Relaxed structures from a DFT study of a free-standing (01-12) film of 5 cation layers cut from α (corundum, R-3c) Al2O3; indexed on a 4.8 × 4.8 × 13.0 Å cell, bare

They can include metastable forms, forms that only their symmetry keeps from distorting, and reference structures, such as a clean host or a free molecule. Many lattices were held, and may come from another functional. Learned potentials proposed many of the starting structures, and made any amorphous part.

A film (10 Al and 15 O atoms), relaxed in r2SCAN+rVV10:
25
Lattice="4.7496 0 0 0 5.1177 0 0 0 22.2" pbc="T T F"
O 4.011 0.357 7.012
O 3.163 2.917 7.007
Al 4.641 2.023 7.413
Al 2.534 4.586 7.419
O 1.469 0.942 7.931
O 0.952 3.5 7.938
Al 2.386 2.384 8.686
Al 0.04 4.943 8.712
O 4.039 1.64 9.14
O 3.13 4.199 9.146
O 1.67 2.465 10.414
O 0.766 5.05 10.445
Al 0.032 1.717 10.791
Al 2.386 4.226 10.818
O 3.32 0.547 11.504
O 3.845 3.136 11.498
Al 2.425 1.954 12.183
Al 4.725 4.69 12.306
O 0.736 1.329 12.617
O 1.608 3.792 12.61
O 3.15 1.931 13.836
O 4.042 4.249 13.905
Al 0.059 2.484 13.981
Al 2.46 3.568 14.255
O 1.175 2.962 15.193

A film (10 Al and 15 O atoms), relaxed in r2SCAN+rVV10:
25
Lattice="4.7496 0 0 0 5.1177 0 0 0 22" pbc="T T F"
O 4.008 0.379 6.997
O 3.165 2.935 7
Al 4.642 2.046 7.405
Al 2.533 4.6 7.404
O 1.471 0.958 7.92
O 0.955 3.523 7.912
Al 2.385 2.397 8.687
Al 0.04 4.963 8.678
O 4.048 1.66 9.134
O 3.138 4.222 9.134
O 1.659 2.499 10.396
O 0.755 5.039 10.419
Al 0.045 1.72 10.798
Al 2.391 4.251 10.789
O 3.316 0.607 11.498
O 3.838 3.143 11.507
Al 0.001 4.577 12.158
Al 2.469 2.04 12.327
O 0.794 1.273 12.58
O 1.624 3.78 12.587
O 3.95 4.747 13.779
O 3.24 2.273 14.064
Al 0.028 1.078 14.236
Al 2.413 4.104 14.19
O 1.384 0.161 15.003
